Relaxed structures: FeIr on amorphous Al2O3

The learned potential PET-MAD made the oxide and the electrode by melting and quenching. DFT then relaxed the atoms toward forces of 0.1 eV/Å.

A periodic stack of oxide and electrode (Al58Fe47Ir46O87), relaxed in r2SCAN:
238
Lattice="10.5 0 0 0 10.5 0 0 0 27.7555" pbc="T T T"
Al 1.115 0.253 -0.001
Al 3.212 9.106 0.036
O 9.001 2.273 0.313
O 1.021 6.505 0.362
Al 1.76 2.865 0.49
O 6.55 6.582 0.53
O 9.227 5.688 0.634
O 9.04 8.206 0.558
Al 8.529 9.996 0.558
O 4.427 10.057 0.695
O 3.472 2.4 0.82
Al 4.798 1.194 0.965
O 0.378 3.835 1.132
Al 5.299 5.56 1.234
O 1.846 9.2 1.152
Al 7.636 7.594 1.421
O 1.096 1.292 1.468
O 3.677 6.14 1.521
O 7.07 9.204 1.581
Al 0.174 5.475 1.735
Al 9.28 2.115 2.046
O 8.69 0.434 2.095
O 5.894 1.194 2.36
O 7.972 3.221 2.725
O 6.002 4.872 2.667
Al 2.144 9.27 2.844
Al 7.056 10.364 2.883
O 1.344 6.046 2.965
O 7.617 6.84 3.017
Al 3.031 6.303 3.113
Al 1.173 1.083 3.222
Al 7.886 4.979 3.203
O 9.631 5.31 3.34
O 2.854 0.293 3.424
O 10.411 2.317 3.426
Al 6.61 2.338 3.464
O 0.569 9.849 3.589
O 2.958 7.962 3.764
O 3.569 4.972 4.125
O 6.254 9.203 4.139
O 7.441 0.995 4.308
Al 5.395 4.817 4.338
Al 0.34 5.972 4.427
Al 6.809 7.551 4.391
O 5.425 3.054 4.553
O 7.402 4.721 4.938
O 5.475 6.511 4.937
Al 0.291 2.863 5.048
O 1.656 1.779 5.083
Al 2.856 0.538 5.19
Al 0.304 9.273 5.232
O 0.997 4.52 5.332
O 0.632 7.506 5.263
Al 2.724 8.036 5.584
O 4.515 0.77 5.696
Al 2.755 4.725 5.702
O 7.939 7.615 5.747
Al 5.557 9.831 5.671
Al 8.143 0.959 5.926
O 9.329 2.427 5.896
O 1.976 9.624 5.874
O 4.429 8.551 6.138
O 9.444 10.01 6.074
Al 5.131 2.406 6.249
Al 8.051 3.631 6.194
O 3.073 6.402 6.254
O 6.941 2.316 6.519
O 3.837 3.649 6.524
O 7.013 10.107 6.63
Al 4.847 6.88 6.7
Al 7.957 6.294 6.956
Al 8.329 8.957 7.043
O 8.804 4.801 7.237
O 6.27 5.999 7.328
O 8.628 7.511 8.069
Fe 3.967 3.769 8.553
Ir 5.343 1.799 8.749
Ir 3.031 6.045 8.688
Fe 2.261 1.667 8.901
Fe 9.527 4.171 9.005
Fe 5.534 5.781 9.131
Ir 4.594 8.146 9.22
Fe 2.083 8.262 9.233
Ir 0.538 6.207 9.335
Ir 6.404 10.015 9.298
Fe 7.132 7.633 9.389
Ir 7.771 1.819 9.464
Ir 10.337 1.856 9.788
Ir 1.636 3.894 9.795
Ir 8.981 10.102 9.78
Ir 3.793 10.497 9.864
Fe 6.392 3.775 9.951
Fe 9.407 7.67 10.283
Ir 0.996 10.076 10.304
Ir 4.187 2.508 10.915
Ir 2.43 6.124 11.119
Fe 4.587 4.879 11.231
Ir 7.353 5.914 11.235
Fe 2.009 1.601 11.291
Ir 8.614 3.493 11.265
Fe 5.21 7.221 11.474
Ir 5.843 0.57 11.576
Fe 10.28 5.306 11.57
Ir 3.173 8.731 11.578
Ir 7.354 8.807 11.562
Fe 0.856 7.896 11.846
Fe 8.203 1.014 11.953
Fe 9.752 9.634 12.118
Fe 10.441 2.175 12.309
Fe 1.959 3.948 12.327
Fe 6.43 2.995 12.393
Fe 9.17 7.245 12.839
Fe 1.448 10.217 12.871
Ir 3.71 0.745 13.032
Fe 4.218 3.37 13.318
Ir 5.294 9.136 13.282
Fe 5.78 5.318 13.413
Fe 3.515 5.973 13.378
Ir 8.195 4.866 13.571
Ir 1.014 6.138 13.632
Fe 6.99 7.327 13.689
Fe 8.061 9.555 13.901
Fe 1.72 1.978 13.972
Fe 8.393 2.251 14.134
Ir 2.607 8.342 14.107
Fe 10.044 0.534 14.156
Fe 6.228 0.865 14.171
Fe 10.404 3.716 14.231
Ir 0.028 8.533 14.585
Ir 2.301 4.195 14.882
Fe 6.403 3.311 14.98
Ir 4.786 7.269 15.12
Fe 9.65 6.093 15.232
Ir 4.005 1.998 15.315
Fe 1.706 0.13 15.595
Ir 4.109 9.87 15.574
Ir 4.656 4.767 15.692
Fe 6.492 8.981 15.749
Fe 6.98 6.077 15.792
Fe 8.271 0.178 15.989
Fe 2.409 6.487 15.984
Fe 8.601 4.145 16.107
Ir 10.194 1.919 16.229
Fe 8.612 8.03 16.211
Fe 5.817 0.789 16.648
Fe 2.101 2.531 16.781
Ir 0.513 4.476 16.789
Fe 7.528 2.267 16.864
Ir 2.371 8.725 17.107
Ir 0.349 7.153 17.172
Ir 10.331 9.717 17.176
Fe 4.46 6.665 17.544
Fe 3.032 4.609 17.58
Ir 4.797 2.872 17.673
Ir 6.576 4.59 17.779
Ir 3.425 0.578 17.907
Ir 5.008 9.056 17.852
Ir 6.922 7.17 18.061
Ir 7.5 9.651 18.108
Ir 9.066 5.491 18.249
Ir 0.997 1.08 18.487
Ir 8.988 1.196 18.482
Fe 1.291 5.514 18.938
Fe 9.341 8.062 18.896
Ir 6.434 1.324 18.965
Ir 2.699 2.772 19.207
Ir 0.009 3.326 19.172
Fe 7.987 3.323 19.341
Al 6.68 5.587 20.244
O 2.203 6.152 20.484
O 9.87 7.678 20.703
O 6.131 1.789 20.883
O 5.198 4.729 20.988
O 6.911 7.185 21.122
O 7.685 4.265 21.153
Al 3.607 5.432 21.378
Al 0.792 6.852 21.359
Al 9.552 4.059 21.487
Al 8.473 8.046 21.742
O 7.961 9.676 21.734
Al 6.836 0.443 21.854
Al 6.093 3.307 21.921
O 0.185 5.338 22.106
O 4.143 7.005 22.169
Al 5.638 8.028 22.157
O 5.341 9.839 22.278
O 2.882 4.493 22.733
O 1.453 7.755 22.685
O 4.659 2.194 22.938
O 7.221 1.774 23.014
O 9.553 3.328 23.059
O 9.138 7.483 23.297
Al 4.471 0.404 23.416
O 6.125 4.172 23.537
Al 1.174 4.698 23.479
Al 2.919 7.056 23.586
O 6.484 7.45 23.593
O 2.829 0.765 23.919
Al 3.206 2.849 23.856
Al 8.563 2.329 24.048
Al 5.929 5.806 24.135
Al 0.238 7.548 24.175
O 1.531 3.174 24.304
Al 5.848 2.451 24.48
O 1.472 6.18 24.467
O 3.341 8.613 24.454
O 4.312 6.272 24.695
Al 8.017 7.574 24.73
O 0.524 9.305 24.661
O 5.574 0.586 24.793
Al 2.177 9.916 24.841
O 9.794 1.321 24.883
O 8.101 9.377 25.067
O 4.281 3.039 25.303
O 7.388 2.524 25.379
O 7.149 6.078 25.435
Al 0.422 2.598 25.536
Al 9.659 10.149 25.467
Al 4.407 7.754 25.635
O 9.655 7.262 25.705
Al 6.586 10.051 25.825
O 10.053 3.981 26.034
O 5.769 8.588 26.137
O 2.318 10.028 26.581
O 1.291 1.861 26.842
Al 6.764 5.41 26.965
O 3.385 7.485 27.049
O 7.44 0.358 27.143
Al 4.207 3.328 27.086
Al 7.382 2.229 27.163
O 10.03 10.205 27.206
O 2.597 4.296 27.32
O 7.591 4.032 27.448
O 5.099 4.866 27.378
Al 9.976 7.025 27.402
O 5.625 2.188 27.493
Al 9.377 3.991 27.617
Al 2.652 5.999 27.706

A periodic stack of oxide and electrode (Al58Fe47Ir46O87), relaxed in r2SCAN:
238
Lattice="10.5 0 0 0 10.5 0 0 0 27.407" pbc="T T T"
O 6.951 2.481 0.121
O 2.147 1.456 0.203
O 6.719 7.466 0.535
Al 8.096 1.225 0.558
Al 2.066 7.602 0.904
O 2.103 9.431 0.869
Al 0.277 9.552 1.011
O 0.069 3 1.065
O 4.904 3.449 1.075
Al 6.675 4.107 1.065
O 3.964 7.697 1.08
Al 1.25 4.444 1.239
Al 2.257 0.539 1.659
O 2.119 6.039 1.714
O 0.312 7.921 1.653
O 10.173 5.178 1.919
O 0.582 0.342 2.215
O 8.33 0.934 2.18
Al 9.451 3.609 2.244
O 6.199 5.481 2.197
Al 6.944 7.058 2.287
O 7.723 3.694 2.412
Al 3.926 3.081 2.489
O 2.369 3.805 2.485
O 3.497 1.299 2.765
Al 10.224 6.701 2.758
Al 4.198 7.835 2.822
O 8.508 7.111 3.093
O 5.904 8.237 3.097
Al 9.702 0.92 3.185
Al 2.369 5.378 3.468
O 9.863 2.649 3.645
O 3.418 9.19 3.693
Al 6.61 4.376 3.774
O 3.828 6.413 3.832
O 4.857 3.652 3.897
O 0.961 6.365 3.99
Al 3.999 0.336 4.155
O 9.492 10.272 4.371
O 5.75 0.226 4.53
O 6.545 5.956 4.746
Al 6.152 9.004 4.711
O 8.929 5.073 4.773
O 7.261 3.028 4.902
O 2.351 4.224 4.925
Al 8.243 6.703 4.933
Al 9.012 3.387 5.02
Al 4.923 6.389 5.279
O 7.593 8.435 5.4
Al 6.436 1.615 5.551
Al 3.92 3.626 5.586
O 9.754 7.531 5.621
O 4.858 8.142 5.623
Al 3.191 8.826 5.571
Al 9.198 9.217 5.626
O 3.177 0.11 5.735
Al 0.795 6.726 5.715
O 4.828 2.135 6.065
O 10.211 2.626 6.123
Al 1.211 3.661 6.214
O 2.075 7.752 6.172
O 4.473 5.114 6.362
O 7.664 0.984 6.598
O 0.556 5.233 6.605
O 2.622 2.776 6.872
O 9.949 10.191 6.909
Al 3.618 1.192 7.136
Al 9.355 1.358 7.143
Fe 9.654 5.302 7.947
Fe 4.752 5.494 8.245
Fe 9.846 9.255 8.495
Ir 5.115 10.098 8.733
Ir 7.303 0.984 8.776
Ir 5.915 7.723 8.763
Ir 9.001 3.087 8.904
Fe 2.956 3.388 8.864
Ir 8.4 7.188 8.946
Ir 7.127 4.926 8.986
Fe 5.174 2.171 9.136
Fe 0.784 1.924 9.243
Ir 0.75 7.156 9.275
Ir 3.097 0.873 9.635
Ir 0.76 4.391 9.612
Ir 3.34 8.4 9.751
Ir 2.872 5.823 9.882
Fe 1.198 9.788 9.927
Fe 7.458 9.359 9.955
Fe 4.928 4.163 10.301
Ir 9.397 0.629 10.408
Fe 7.174 2.7 10.537
Fe 5.212 6.563 10.742
Fe 9.528 5.838 10.768
Ir 9.721 8.501 10.815
Fe 5.445 8.957 11.292
Fe 2.76 3.3 11.391
Fe 7.188 4.928 11.393
Ir 9.602 3.28 11.451
Ir 1.143 1.379 11.562
Ir 7.601 7.331 11.627
Fe 1.668 7.634 11.645
Fe 4.755 1.747 11.689
Ir 6.987 0.529 11.762
Fe 2.986 9.9 11.794
Ir 1.008 5.091 12.196
Fe 3.486 5.644 12.234
Fe 0.227 9.862 12.493
Fe 5.269 4.168 12.711
Fe 9.236 1.18 13.028
Ir 7.358 2.903 13.04
Fe 3.882 7.959 12.998
Ir 10.024 7.323 13.088
Fe 8.732 5.071 13.241
Fe 6.033 6.499 13.226
Fe 7.395 9.129 13.315
Ir 2.858 1.208 13.517
Fe 0.66 2.91 13.452
Fe 5.123 10.293 13.562
Fe 2.838 3.782 14.016
Fe 1.995 6.521 14.019
Ir 1.594 8.912 14.146
Ir 5.164 2.26 14.328
Fe 7.395 0.839 14.585
Fe 0.224 5.079 14.595
Ir 4.237 5.697 14.713
Fe 9.48 9.475 14.711
Ir 8.079 7.128 14.843
Ir 0.592 0.899 14.966
Ir 9.059 3.081 15.01
Ir 6.796 4.757 15.088
Ir 5.318 8.046 15.084
Ir 3.489 9.916 15.419
Fe 0.149 7.286 15.574
Fe 3.004 2.004 15.882
Fe 7.086 9.383 15.932
Fe 0.817 3.229 16.052
Fe 2.136 5.129 16.294
Ir 2.757 7.566 16.312
Fe 7.007 2.584 16.381
Ir 4.688 3.752 16.486
Fe 9.089 5.401 16.54
Ir 5.499 0.705 16.563
Ir 8.983 0.522 16.749
Fe 0.929 9.511 16.782
Fe 9.07 8.573 17.108
Fe 4.699 6.181 17.154
Ir 6.957 7 17.159
Ir 4.744 8.853 17.528
Ir 0.833 1.363 17.584
Ir 9.176 3.048 17.658
Ir 3.195 0.462 17.862
Fe 6.958 4.484 17.872
Ir 0.399 7.032 17.959
Ir 2.688 3.151 18.111
Ir 0.549 4.518 18.261
Fe 6.995 9.433 18.387
Fe 5.087 2.16 18.564
Ir 2.69 6.049 18.57
Ir 7.493 1.583 18.74
Ir 2.324 8.63 18.689
Fe 8.672 6.929 18.888
Ir 4.796 4.578 19.013
O 7.065 10.444 20.208
Al 3.128 0.383 20.297
O 7.969 8.008 20.345
O 4.569 1.631 20.468
O 1.92 9.574 20.528
Al 8.917 2.215 20.698
O 9.707 0.567 20.844
O 10.046 3.526 20.804
O 4.797 4.182 21.01
Al 8.504 9.652 21.014
O 2.158 1.797 21.066
Al 5.727 0.531 21.192
O 4.432 9.82 21.227
Al 3.626 2.894 21.33
Al 0.548 10.058 21.413
Al 1.047 3.14 21.499
Al 7.325 6.954 21.537
O 5.5 7.038 21.572
O 2.355 4.277 21.832
O 7.265 5.182 21.817
O 9.954 8.751 21.817
Al 5.495 5.325 22.01
Al 4.48 8.372 22.16
O 8.317 2.442 22.491
O 6.05 1.325 22.681
O 7.934 9.924 22.683
Al 8.205 4.162 22.944
O 3.9 2.782 23.132
O 7.899 7.359 23.115
O 1.093 10.419 23.084
O 0.623 2.747 23.209
O 3.084 8.32 23.28
Al 3.19 4.366 23.38
Al 9.133 8.647 23.413
Al 7.673 0.996 23.5
O 4.715 5.295 23.595
O 5.459 8.792 23.592
O 9.546 4.91 23.82
Al 0.386 1.226 24.03
Al 1.612 8.98 23.967
Al 5.073 1.843 24.108
Al 6.813 8.024 24.343
O 0.151 8.091 24.329
Al 0.453 4.048 24.374
O 9.278 0.652 24.483
O 7.238 4.286 24.491
O 3.986 0.545 24.64
O 2.023 4.908 24.573
Al 4.052 9.255 24.637
O 6.555 1.012 24.988
O 8.182 8.84 25.077
Al 5.63 4.972 25.156
O 1.368 1.546 25.41
O 6.456 6.682 25.437
O 4.982 3.264 25.498
O 2.421 9.438 25.479
Al 8.688 4.605 25.573
O 10.057 3.488 25.809
Al 0.046 7.547 26.017
Al 8.944 10.204 26.04
Al 2.805 0.663 26.097
O 5.119 8.874 26.084
Al 2.554 5.454 26.233
O 9.271 6.336 26.157
O 4.294 5.897 26.315
Al 5.952 10.461 26.304
O 1.617 6.955 26.629
Al 7.663 6.645 26.75
O 10.107 9.049 26.838
Al 0.563 2.298 26.927
O 1.865 4.121 27.049
O 7.44 4.91 27.036
O 4.604 0.855 27.051
O 9.664 1.03 27.093
Al 5.234 2.477 27.059
Al 5.043 7.389 27.106
O 7.466 10.287 27.131

A periodic stack of oxide and electrode (Al58Fe47Ir46O87), relaxed in r2SCAN:
238
Lattice="10.5 0 0 0 10.5 0 0 0 27.6306" pbc="T T T"
O 8.775 8.158 0.094
O 0.835 0.49 0.281
O 8.524 1.711 0.345
O 6.338 10.403 0.288
Al 6.775 5.612 0.443
O 6.117 7.204 0.371
Al 6.997 8.712 0.39
Al 9.759 6.822 0.685
Al 10.035 1.304 1.089
O 5.278 4.77 1.17
Al 3.756 5.816 1.181
Al 2.358 1.125 1.255
O 8.369 5.888 1.373
Al 2.104 8.367 1.519
Al 7.374 0.699 1.623
O 0.694 7.217 1.713
O 3.438 2.451 1.891
O 6.29 1.993 2.013
O 2.415 4.953 2.021
O 3.545 7.416 2.103
O 0.853 1.955 2.246
Al 5.113 3.201 2.186
O 7.267 9.375 2.176
O 2.429 10.043 2.192
O 9.103 0.706 2.498
Al 1.266 5.902 3.012
Al 2.62 3.398 3.148
Al 8.421 5.672 3.077
O 10.115 5.324 3.441
Al 10.35 1.235 3.596
O 4.339 4 3.599
O 7.409 4.417 3.641
Al 7.132 8.672 3.748
Al 2.429 0.002 3.884
O 8.307 7.274 3.876
Al 3.822 7.665 3.893
O 1.9 7.234 4.078
O 5.651 7.749 4.095
O 2.681 1.702 4.245
O 1.635 4.348 4.29
O 0.71 10.366 4.394
O 3.55 9.361 4.606
O 9.891 2.492 4.656
Al 10.461 4.176 4.821
O 5.422 1.834 4.983
O 7.32 9.899 5.115
Al 4.403 4.73 5.15
Al 7.395 4.122 5.33
O 3.971 6.436 5.269
Al 3.832 1.919 5.568
Al 8.811 6.971 5.554
Al 6.751 1.057 5.677
O 8.951 5.153 5.764
Al 5.663 6.963 5.774
Al 1.449 7.312 5.777
O 10.227 7.975 5.826
O 5.995 5.093 5.871
O 7.799 2.491 5.988
Al 0.35 9.665 5.996
O 3.472 3.581 6.094
O 7.324 7.507 6.262
Al 3.592 9.499 6.422
Al 9.527 2.224 6.517
O 1.913 8.871 6.536
O 0.317 3.537 6.577
O 1.497 5.822 6.602
O 5.047 8.48 6.723
O 10.076 0.526 6.76
O 3.438 0.703 6.78
Al 1.992 4.123 6.908
Al 6.907 9.142 6.904
O 6.37 0.316 7.219
Fe 9.4 4.84 7.837
Ir 2.94 1.912 8.607
Fe 0.073 0.827 8.652
Fe 5.359 5.13 8.707
Ir 0.945 5.882 8.675
Ir 5.467 7.657 8.77
Fe 5.938 0.049 9.038
Ir 7.672 6.094 8.981
Ir 5.872 2.683 9.104
Ir 8.548 2.979 9.218
Ir 2.986 4.463 9.158
Fe 0.631 3.222 9.267
Ir 7.762 8.723 9.463
Fe 8.236 0.663 9.809
Fe 9.741 7.319 9.75
Ir 1.719 7.985 9.876
Ir 1.987 0.092 10.113
Ir 4.025 9.02 10.435
Ir 3.963 6.38 10.518
Fe 10.162 9.584 10.498
Ir 9.659 4.964 10.582
Ir 4.405 1.056 10.72
Fe 7.045 4.541 10.791
Fe 4.784 3.905 10.95
Fe 0.035 1.45 10.968
Ir 2.515 2.765 10.998
Fe 1.549 5.693 11.069
Ir 6.398 7.189 11.118
Fe 6.661 1.941 11.294
Ir 6.361 9.848 11.458
Ir 8.725 3.031 12.129
Fe 0.628 3.538 12.149
Fe 0.031 7.237 12.059
Ir 8.472 8.438 12.146
Fe 1.982 9.016 12.102
Fe 8.585 0.436 12.26
Fe 8.091 5.81 12.625
Fe 4.189 7.723 12.685
Ir 2.355 0.882 12.79
Ir 3.087 4.865 12.822
Fe 4.433 2.535 12.921
Fe 5.425 5.596 12.858
Fe 4.359 10.056 12.931
Fe 6.562 3.626 13.242
Ir 10.464 1.51 13.519
Ir 6.274 0.869 13.639
Ir 2.01 7.114 13.625
Ir 0.225 5.257 13.686
Fe 6.431 7.852 13.655
Ir 0.176 9.278 13.882
Fe 2.146 3.016 14.197
Fe 8.343 1.948 14.535
Ir 8.123 9.665 14.454
Fe 8.602 4.378 14.6
Ir 8.92 7.145 14.596
Fe 2.645 9.282 14.734
Fe 4.114 1.313 15.003
Fe 4.357 4.213 14.97
Fe 4.233 6.858 15.073
Ir 6.563 5.656 15.24
Fe 4.973 9.351 15.238
Fe 1.664 0.905 15.29
Fe 2.027 5.135 15.406
Ir 6.35 2.861 15.582
Ir 0.049 3.122 15.687
Fe 0.829 7.613 15.67
Ir 9.826 0.525 15.975
Fe 6.822 8.077 16.08
Fe 6.754 0.274 16.173
Fe 10.198 5.532 16.318
Fe 9.254 8.789 16.579
Ir 3.268 2.925 16.846
Ir 3.275 0.241 17.081
Ir 8.076 4.258 17.079
Ir 3.316 8.138 17.069
Fe 1.09 9.484 17.224
Fe 8.137 1.809 17.253
Ir 3.506 5.529 17.305
Fe 8.376 6.685 17.311
Fe 5.581 4.335 17.511
Ir 1.122 1.597 17.654
Ir 5.357 1.688 17.678
Ir 1.258 4.182 17.797
Ir 1.325 6.717 17.831
Fe 5.562 6.899 17.774
Ir 5.359 9.465 17.811
Fe 9.538 0.242 18.532
Ir 7.587 8.638 18.591
Ir 9.661 2.946 18.677
Ir 10.139 8.127 18.792
Fe 7.075 0.548 19.03
Ir 7.137 5.645 19.115
Fe 7.11 3.118 19.174
O 3.351 6.449 20.748
Al 8.65 9.456 20.715
O 9.828 0.348 20.785
O 10.466 8.507 20.806
Al 8.665 1.794 20.85
O 2.721 9.579 20.886
O 4.086 3.539 20.988
O 4.939 0.976 21.104
O 1.635 1.384 21.091
O 7.146 3.02 21.138
O 7.469 0.31 21.164
O 7.022 5.713 21.171
Al 0.929 10.073 21.192
Al 3.605 8.05 21.311
O 5.404 8.526 21.261
Al 3.229 0.739 21.406
Al 5.431 2.675 21.54
Al 3.251 4.928 21.566
Al 5.936 10.16 21.749
O 9.525 3.006 21.827
Al 6.643 7.316 21.766
Al 0.794 2.729 21.908
O 9.56 5.615 21.884
Al 9.752 7.348 21.926
O 1.546 4.363 21.988
Al 8.185 4.427 21.996
O 8.202 8.213 21.976
O 0.99 9.773 22.942
Al 0.472 5.377 22.971
O 0.568 7.138 23.054
O 3.327 7.848 23.053
O 3.297 0.816 23.184
O 5.54 2.617 23.294
O 3.881 5.119 23.256
O 6.126 7.096 23.442
O 5.833 10.215 23.466
O 0.852 2.135 23.553
O 7.753 4.602 23.683
Al 1.728 8.241 23.836
Al 1.725 0.515 23.988
Al 4.406 6.693 24.04
Al 4.777 1.187 24.141
Al 4.8 3.936 24.281
Al 6.997 5.918 24.505
O 0.204 4.748 24.574
Al 5.708 9.235 24.992
O 3.905 2.639 25.058
Al 0.447 2.938 25.096
O 5.437 5.346 25.129
O 2.047 6.841 25.128
O 2.226 9.466 25.07
O 8.488 6.628 25.231
O 4.553 7.924 25.392
O 4.867 0.164 25.595
O 1.4 1.254 25.64
O 10.203 9.217 25.69
O 9.362 3.133 25.842
Al 9.234 5.021 25.778
Al 8.777 8.3 25.93
O 7.155 8.921 25.887
Al 2.748 2.278 26.257
O 1.722 3.712 26.289
Al 1.581 5.521 26.285
Al 3.035 7.818 26.263
Al 1.1 9.956 26.439
O 6.252 2.329 26.47
Al 7.854 2.834 26.771
O 7.695 4.654 26.849
O 10.428 5.808 26.986
Al 5.306 1.008 27.059
O 2.995 6.21 27.266
O 3.49 1.243 27.451
O 2.149 8.772 27.454

A periodic stack of oxide and electrode (Al58Fe47Ir46O87), relaxed in r2SCAN:
238
Lattice="10.5 0 0 0 10.5 0 0 0 27.0988" pbc="T T T"
O 9.031 5.507 0.015
Al 4.97 5.175 0.418
O 8.256 2.668 0.476
O 5.454 3.398 0.558
Al 7.754 6.596 0.572
O 5.95 6.578 0.714
O 3.268 5.34 0.893
O 4.663 0.731 1.04
O 3.86 8.548 0.961
Al 2.235 7.59 1.098
O 0.734 6.386 1.231
Al 2.995 10.194 1.235
Al 0.852 2.158 1.294
O 6.954 8.853 1.448
Al 6.984 3.227 1.525
Al 8.534 1.059 1.623
O 1.732 3.559 1.726
Al 5.352 8.123 1.844
O 1.561 9.146 1.793
O 2.212 1.151 1.948
O 8.513 6.958 2.124
O 9.955 2.012 2.323
O 6.965 1.634 2.402
O 6.95 4.709 2.379
Al 2.196 5.158 2.408
O 9.157 10.124 2.406
Al 5.431 0.804 2.63
Al 10.156 6.414 2.633
O 2.696 6.87 2.729
Al 8.312 8.689 2.711
Al 2.792 2.535 3.031
O 5.23 9.624 3.094
O 5.311 7.08 3.332
O 3.367 4.2 3.419
Al 0.929 9.137 3.471
O 4.38 1.79 3.64
O 0.655 5.287 3.564
O 10.084 7.92 3.63
Al 6.587 5.83 3.672
Al 10.42 1.463 3.897
O 1.498 2.268 4.25
Al 3.564 7.393 4.214
O 7.581 8.58 4.362
O 2.377 8.753 4.413
O 0.413 10.408 4.553
Al 5.92 9.191 4.691
O 7.962 6.022 4.837
O 8.956 1.376 4.876
O 5.692 4.972 4.933
Al 4.003 4.588 5.008
Al 8.978 7.524 5.138
O 6.086 0.346 5.347
Al 1.144 5.43 5.264
O 2.906 5.989 5.261
Al 4.805 1.735 5.433
O 4.531 8.457 5.51
Al 7.481 1.376 5.832
O 6.392 2.724 5.848
Al 2.098 2.191 5.94
O 3.681 3.126 5.932
O 0.006 6.634 5.86
Al 3.061 9.467 5.899
O 3.299 0.721 5.964
Al 7.138 4.449 5.961
Al 9.837 0.184 6.067
O 1.135 3.916 6.227
O 9.558 8.905 6.275
O 8.811 3.899 6.425
O 0.53 1.502 6.679
Al 0.366 7.926 7.032
Al 10.231 3.109 7.081
O 1.909 8.79 7.058
O 8.446 0.769 7.167
Fe 8.928 5.191 8.009
Ir 3.73 4.969 8.15
Ir 6.297 5.176 8.174
Ir 1.166 5.079 8.372
Fe 5.126 7.258 8.742
Fe 7.72 7.149 8.767
Fe 2.587 7.184 8.793
Fe 5.629 1.143 9.121
Ir 0.434 1.375 9.124
Fe 9.27 9.352 9.107
Ir 8.14 1.075 9.241
Ir 10.376 7.123 9.22
Ir 4.101 9.429 9.187
Ir 1.418 9.451 9.203
Ir 3.096 1.318 9.417
Ir 6.726 9.367 9.357
Fe 10.201 3.6 9.627
Fe 4.962 3.458 9.74
Ir 7.574 3.682 9.718
Fe 2.413 3.679 10.126
Ir 4.179 5.678 10.604
Fe 9.17 5.601 10.661
Fe 6.678 5.76 10.831
Fe 1.611 5.904 10.867
Fe 3.21 8.008 11.033
Ir 8.371 7.936 11.105
Fe 5.747 7.97 11.095
Fe 6.458 2.082 11.242
Ir 10.325 10.336 11.16
Fe 2.511 10.302 11.329
Fe 5.035 10.387 11.269
Fe 1.27 1.9 11.416
Ir 9.131 2.225 11.385
Fe 0.636 8.05 11.427
Ir 3.892 2.252 11.8
Ir 7.689 10.488 11.795
Ir 0.368 4.168 12.008
Fe 8.08 4.278 12.346
Fe 5.641 4.221 12.575
Ir 3.092 4.677 12.855
Ir 9.783 6.384 12.977
Ir 4.841 6.601 13.013
Fe 4.112 9.059 13.153
Ir 2.157 7.138 13.252
Ir 9.28 8.929 13.325
Fe 9.989 1.044 13.446
Ir 6.599 8.645 13.386
Ir 1.298 9.605 13.384
Ir 5.609 0.698 13.55
Fe 7.626 2.199 13.526
Fe 1.756 2.757 13.607
Fe 3.055 0.743 13.721
Fe 7.292 6.22 13.805
Fe 9.697 3.497 14.15
Fe 4.572 2.775 14.286
Fe 1.067 5.179 14.366
Fe 7.85 0.078 14.617
Fe 7.378 4.039 14.986
Fe 5.151 4.866 15.2
Fe 0.575 7.675 15.269
Ir 2.92 8.785 15.285
Ir 5.321 7.515 15.442
Ir 1.224 1.458 15.525
Fe 2.775 3.717 15.549
Fe 3.1 6.222 15.466
Ir 10.115 10.011 15.523
Ir 9.379 5.759 15.557
Ir 8.118 8.099 15.621
Fe 5.814 9.888 15.728
Ir 9.005 1.921 15.942
Fe 6.422 1.998 15.991
Ir 3.802 0.826 16.122
Fe 0.504 3.764 16.29
Fe 6.96 6.005 16.53
Fe 8.806 4.107 17.228
Fe 1.787 9.915 17.181
Ir 8.099 10.2 17.302
Ir 4.257 3.083 17.416
Ir 4.625 5.987 17.541
Ir 2.071 7.317 17.466
Fe 4.11 8.813 17.533
Ir 10.137 8.455 17.598
Fe 2.01 2.147 17.743
Ir 6.485 4.002 17.703
Ir 6.447 8.322 17.734
Ir 2.325 4.793 17.812
Ir 5.793 0.59 17.952
Ir 10.351 0.772 17.958
Fe 0.099 5.916 17.979
Fe 8.351 6.802 18.204
Ir 8.023 2.032 18.4
Fe 3.479 0.483 18.63
Ir 0.127 3.43 18.675
O 9.472 6.321 19.759
O 0.159 0.56 20.047
Al 10.086 8.025 20.063
O 2.981 0.517 20.44
O 7.846 1.915 20.542
Al 9.592 1.759 20.728
O 1.266 8.414 20.661
Al 1.426 10.167 20.792
Al 9.307 4.976 20.852
O 10.321 3.463 20.992
O 7.583 4.618 20.982
O 5.122 3.036 21.072
Al 3.741 1.904 21.21
O 9.024 8.643 21.254
Al 6.848 3.074 21.381
O 0.98 5.909 21.459
O 6.371 7.465 21.46
O 2.769 3.339 21.56
Al 1.298 4.2 21.737
Al 2.18 7.255 21.761
O 3.582 5.995 21.885
O 3.625 8.465 21.967
Al 4.289 4.354 22.061
Al 7.351 6.074 22.249
Al 7.571 8.669 22.159
O 9.607 1.167 22.38
Al 4.854 7.191 22.382
O 9.117 5.727 22.459
O 1.562 10.438 22.534
O 4.198 0.998 22.709
O 5.848 5.211 22.673
Al 3.28 9.97 22.813
O 7.027 10.145 22.822
O 6.852 2.333 23.093
Al 8.03 0.963 23.222
Al 0.152 6.14 23.283
O 0.89 4.462 23.417
O 1.387 7.475 23.454
O 7.645 7.491 23.526
Al 0.207 0.584 23.689
O 4.461 3.614 23.749
Al 5.202 2.017 23.777
O 5.08 7.01 24.192
O 1.161 1.961 24.422
Al 5.294 5.171 24.444
O 3.378 9.301 24.436
O 9.024 0.837 24.669
Al 0.496 3.544 24.813
O 9.962 6.144 24.933
Al 1.759 8.504 24.892
Al 6.662 7.514 24.974
O 0.841 10.015 25.013
O 9.266 3.415 25.188
O 6.921 5.458 25.234
O 5.067 1.22 25.384
Al 8.621 5.048 25.452
Al 4.413 9.991 25.674
O 5.931 9.129 25.8
Al 1.629 0.994 25.862
O 4.29 4.956 25.884
O 1.157 4.586 26.118
Al 8.996 1.782 26.178
O 7.91 7.779 26.325
O 1.626 7.497 26.362
O 2.918 2.538 26.504
Al 2.774 4.291 26.623
Al 0.296 6.146 26.562
O 2.894 10.462 26.569
O 0.26 1.618 26.848
Al 4.544 2.017 26.924
Al 7.342 9.357 26.881
O 8.21 0.324 27.074
